Relaxed structures from a DFT study of CCCCC adsorbed on Al/Rh-terminated RhAl(110)

They can include metastable forms and reference structures, such as a clean host or a free molecule. Learned potentials proposed many of the starting structures, and made any amorphous part.

A slab (Al32C5Rh32), relaxed in rev-vdW-DF2 with the first 32 atoms held:
69
Lattice="10.3569 0 0 -3.4523 9.7646 0 0 0 22.5" pbc="T T F"
Rh 0.863 1.221 6
Al 3.452 1.221 6
Rh 6.042 1.221 6
Al 8.631 1.221 6
Al 0 3.662 6
Rh 2.589 3.662 6
Al 5.178 3.662 6
Rh 7.768 3.662 6
Rh -0.863 6.103 6
Al 1.726 6.103 6
Rh 4.315 6.103 6
Al 6.905 6.103 6
Al -1.726 8.544 6
Rh 0.863 8.544 6
Al 3.452 8.544 6
Rh 6.042 8.544 6
Al 0 0 8.114
Rh 2.589 0 8.114
Al 5.178 0 8.114
Rh 7.768 0 8.114
Rh -0.863 2.441 8.114
Al 1.726 2.441 8.114
Rh 4.315 2.441 8.114
Al 6.905 2.441 8.114
Al -1.726 4.882 8.114
Rh 0.863 4.882 8.114
Al 3.452 4.882 8.114
Rh 6.042 4.882 8.114
Rh -2.589 7.324 8.114
Al 0 7.324 8.114
Rh 2.589 7.324 8.114
Al 5.179 7.324 8.114
Rh 0.863 1.221 10.223
Al 3.467 1.218 10.236
Rh 6.042 1.221 10.175
Al 8.617 1.223 10.236
Al -0.011 3.666 10.242
Rh 2.574 3.67 10.202
Al 5.18 3.668 10.236
Rh 7.762 3.656 10.191
Rh -0.863 6.103 10.21
Rh 4.315 6.103 10.186
Al -1.715 8.54 10.242
Rh 0.869 8.55 10.19
Al 3.451 8.538 10.236
Rh 6.057 8.536 10.202
Al 1.727 6.103 10.259
Al 6.904 6.103 10.26
Rh 7.73 0.002 12.234
Rh 4.353 2.439 12.234
Rh -0.886 2.538 12.3
Rh 6.024 4.905 12.258
Rh 2.607 7.301 12.258
Rh -0.839 9.668 12.3
Al 10.214 0.052 12.379
Al 1.869 2.389 12.379
Rh 0.761 4.821 12.358
Al 3.429 4.869 12.44
Al 5.202 7.337 12.44
Rh -2.486 7.385 12.358
Al 6.915 2.447 12.454
Al 8.549 4.947 12.452
Al 0.082 7.258 12.452
Al 1.716 9.759 12.454
C 0.543 3.329 13.763
C -2.271 8.878 13.762
C 1.039 0.052 14.665
C 0.684 2.39 14.665
C 0.861 1.221 15.224

A slab (Al32C5Rh32), relaxed in rev-vdW-DF2 with the first 32 atoms held:
69
Lattice="10.3569 0 0 -3.4523 9.7646 0 0 0 22.5" pbc="T T F"
Rh 0.863 1.221 6
Al 3.452 1.221 6
Rh 6.042 1.221 6
Al 8.631 1.221 6
Al 0 3.662 6
Rh 2.589 3.662 6
Al 5.178 3.662 6
Rh 7.768 3.662 6
Rh -0.863 6.103 6
Al 1.726 6.103 6
Rh 4.315 6.103 6
Al 6.905 6.103 6
Al -1.726 8.544 6
Rh 0.863 8.544 6
Al 3.452 8.544 6
Rh 6.042 8.544 6
Al 0 0 8.114
Rh 2.589 0 8.114
Al 5.178 0 8.114
Rh 7.768 0 8.114
Rh -0.863 2.441 8.114
Al 1.726 2.441 8.114
Rh 4.315 2.441 8.114
Al 6.905 2.441 8.114
Al -1.726 4.882 8.114
Rh 0.863 4.882 8.114
Al 3.452 4.882 8.114
Rh 6.042 4.882 8.114
Rh -2.589 7.324 8.114
Al 0 7.324 8.114
Rh 2.589 7.324 8.114
Al 5.179 7.324 8.114
Rh 0.856 1.244 10.184
Al 3.459 1.231 10.224
Rh 6.03 1.223 10.179
Al 8.616 1.23 10.24
Rh 2.586 3.662 10.185
Al 5.173 3.662 10.244
Rh 7.798 3.667 10.241
Rh -0.888 6.104 10.225
Al 1.71 6.091 10.229
Rh 4.31 6.101 10.193
Al 6.894 6.093 10.22
Al -1.698 8.541 10.214
Rh 0.87 8.537 10.17
Al 3.445 8.556 10.246
Rh 6.046 8.553 10.222
Al -0.009 3.659 10.284
Rh 2.646 0.011 12.209
Rh 2.536 7.319 12.235
Rh 7.651 0.134 12.286
Rh 4.285 2.457 12.256
Rh 0.874 4.868 12.259
Rh 6.01 4.959 12.286
Rh 7.727 7.294 12.255
Al -3.281 9.753 12.265
Al 5.162 0.011 12.445
Rh 9.391 2.328 12.395
Al 1.711 2.445 12.438
Al 6.806 2.527 12.4
Al -0.025 7.301 12.41
Al 5.013 7.37 12.4
Al 3.449 4.89 12.462
Al -1.602 4.751 12.71
C 9.259 0.775 13.767
C 7.423 5.699 13.837
C 6.248 7.973 14.007
C 5.992 9.327 14.182
C 6.917 6.827 14.288

A slab (Al32C5Rh32), relaxed in rev-vdW-DF2 with the first 32 atoms held:
69
Lattice="10.3569 0 0 -3.4523 9.7646 0 0 0 22.5" pbc="T T F"
Rh 0.863 1.221 6
Al 3.452 1.221 6
Rh 6.042 1.221 6
Al 8.631 1.221 6
Al 0 3.662 6
Rh 2.589 3.662 6
Al 5.178 3.662 6
Rh 7.768 3.662 6
Rh -0.863 6.103 6
Al 1.726 6.103 6
Rh 4.315 6.103 6
Al 6.905 6.103 6
Al -1.726 8.544 6
Rh 0.863 8.544 6
Al 3.452 8.544 6
Rh 6.042 8.544 6
Al 0 0 8.114
Rh 2.589 0 8.114
Al 5.178 0 8.114
Rh 7.768 0 8.114
Rh -0.863 2.441 8.114
Al 1.726 2.441 8.114
Rh 4.315 2.441 8.114
Al 6.905 2.441 8.114
Al -1.726 4.882 8.114
Rh 0.863 4.882 8.114
Al 3.452 4.882 8.114
Rh 6.042 4.882 8.114
Rh -2.589 7.324 8.114
Al 0 7.324 8.114
Rh 2.589 7.324 8.114
Al 5.179 7.324 8.114
Rh 0.852 1.239 10.186
Al 3.432 1.224 10.225
Rh 6.035 1.186 10.207
Al 8.641 1.216 10.232
Al 0.004 3.681 10.246
Rh 2.579 3.677 10.181
Al 5.176 3.665 10.236
Rh 7.768 3.658 10.177
Rh -0.856 6.091 10.204
Rh 4.32 6.091 10.229
Al -1.716 8.543 10.223
Rh 0.884 8.528 10.212
Rh 6.056 8.539 10.174
Al 1.739 6.117 10.265
Al 6.922 6.088 10.259
Al 3.466 8.525 10.251
Rh -0.837 2.453 12.224
Rh 4.278 2.451 12.208
Rh -2.543 7.326 12.239
Rh -0.893 9.761 12.225
Al 6.865 2.358 12.252
Rh 6.077 4.846 12.3
Rh 0.904 4.917 12.263
Rh 4.46 9.655 12.267
Al 1.722 2.434 12.431
Al 5.285 7.246 12.416
Rh 2.727 7.386 12.397
Al -3.405 9.76 12.443
Al 5.031 0.04 12.452
Al 3.481 4.901 12.458
Al 0.042 7.349 12.454
Al -1.639 4.95 12.58
C 7.549 3.779 13.678
C 2.928 8.894 13.79
C 6.741 0.258 14.334
C 7.246 2.703 14.421
C 6.965 1.5 14.786

A slab (Al32C5Rh32), relaxed in rev-vdW-DF2 with the first 32 atoms held:
69
Lattice="10.3569 0 0 -3.4523 9.7646 0 0 0 22.5" pbc="T T F"
Rh 0.863 1.221 6
Al 3.452 1.221 6
Rh 6.042 1.221 6
Al 8.631 1.221 6
Al 0 3.662 6
Rh 2.589 3.662 6
Al 5.178 3.662 6
Rh 7.768 3.662 6
Rh -0.863 6.103 6
Al 1.726 6.103 6
Rh 4.315 6.103 6
Al 6.905 6.103 6
Al -1.726 8.544 6
Rh 0.863 8.544 6
Al 3.452 8.544 6
Rh 6.042 8.544 6
Al 0 0 8.114
Rh 2.589 0 8.114
Al 5.178 0 8.114
Rh 7.768 0 8.114
Rh -0.863 2.441 8.114
Al 1.726 2.441 8.114
Rh 4.315 2.441 8.114
Al 6.905 2.441 8.114
Al -1.726 4.882 8.114
Rh 0.863 4.882 8.114
Al 3.452 4.882 8.114
Rh 6.042 4.882 8.114
Rh -2.589 7.324 8.114
Al 0 7.324 8.114
Rh 2.589 7.324 8.114
Al 5.179 7.324 8.114
Rh 0.87 1.221 10.183
Al 3.449 1.212 10.218
Rh 6.043 1.202 10.182
Al 8.639 1.217 10.249
Al 0.027 3.646 10.216
Rh 2.591 3.671 10.172
Al 5.154 3.68 10.248
Rh 7.751 3.654 10.202
Rh -0.861 6.114 10.191
Al 1.736 6.118 10.241
Rh 4.33 6.099 10.213
Rh 0.866 8.534 10.198
Rh 6.027 8.545 10.232
Al 6.893 6.098 10.266
Al -1.723 8.534 10.259
Al 3.457 8.56 10.283
Rh 4.244 2.409 12.223
Al -1.566 4.782 12.187
Rh 0.951 4.849 12.222
Rh -0.833 9.756 12.238
Rh -0.748 2.349 12.289
Al 6.697 2.462 12.257
Rh 6.015 4.911 12.349
Rh 2.58 7.347 12.266
Rh 7.69 7.34 12.299
Rh 7.873 0.129 12.401
Al 5.122 7.378 12.449
Al -3.363 9.724 12.426
Al 5.198 -0.001 12.464
Al 1.739 2.412 12.49
Al 3.488 4.876 12.451
Al 0.019 7.343 12.586
C 8.009 1.761 13.735
C -1.264 6.371 13.766
C 7.422 4.348 13.93
C 7.873 3.016 14.047
C 8.164 5.498 14.064

A slab (Al32C5Rh32), relaxed in rev-vdW-DF2 with the first 32 atoms held:
69
Lattice="10.3569 0 0 -3.4523 9.7646 0 0 0 22.5" pbc="T T F"
Rh 0.863 1.221 6
Al 3.452 1.221 6
Rh 6.042 1.221 6
Al 8.631 1.221 6
Al 0 3.662 6
Rh 2.589 3.662 6
Al 5.178 3.662 6
Rh 7.768 3.662 6
Rh -0.863 6.103 6
Al 1.726 6.103 6
Rh 4.315 6.103 6
Al 6.905 6.103 6
Al -1.726 8.544 6
Rh 0.863 8.544 6
Al 3.452 8.544 6
Rh 6.042 8.544 6
Al 0 0 8.114
Rh 2.589 0 8.114
Al 5.178 0 8.114
Rh 7.768 0 8.114
Rh -0.863 2.441 8.114
Al 1.726 2.441 8.114
Rh 4.315 2.441 8.114
Al 6.905 2.441 8.114
Al -1.726 4.882 8.114
Rh 0.863 4.882 8.114
Al 3.452 4.882 8.114
Rh 6.042 4.882 8.114
Rh -2.589 7.324 8.114
Al 0 7.324 8.114
Rh 2.589 7.324 8.114
Al 5.179 7.324 8.114
Rh 0.88 1.21 10.201
Al 3.46 1.219 10.237
Rh 6.048 1.233 10.223
Al 8.621 1.228 10.23
Al -0.007 3.658 10.239
Rh 2.582 3.661 10.174
Al 5.168 3.669 10.25
Rh 7.758 3.651 10.223
Rh -0.871 6.093 10.19
Al 1.731 6.099 10.242
Rh 4.314 6.11 10.174
Al 6.909 6.096 10.236
Al -1.697 8.523 10.242
Rh 6.057 8.531 10.201
Rh 0.87 8.555 10.19
Al 3.454 8.552 10.239
Rh 4.258 2.43 12.241
Rh 0.871 4.846 12.246
Rh 6.033 4.94 12.241
Rh 2.627 7.328 12.246
Rh 7.847 0.01 12.285
Rh 9.511 2.364 12.285
Rh -2.466 7.327 12.343
Rh -0.826 9.647 12.343
Al -3.421 9.743 12.319
Al 5.202 0.009 12.441
Al 1.728 2.403 12.428
Al 3.449 4.884 12.409
Al 8.63 4.857 12.442
Al 0.106 7.249 12.424
Al 5.215 7.334 12.428
Al 6.726 2.567 12.594
C 7.974 1.686 13.755
C -2.092 8.802 13.792
C 8.91 1.025 14.398
C -2.915 9.383 14.63
C 9.872 0.344 14.978
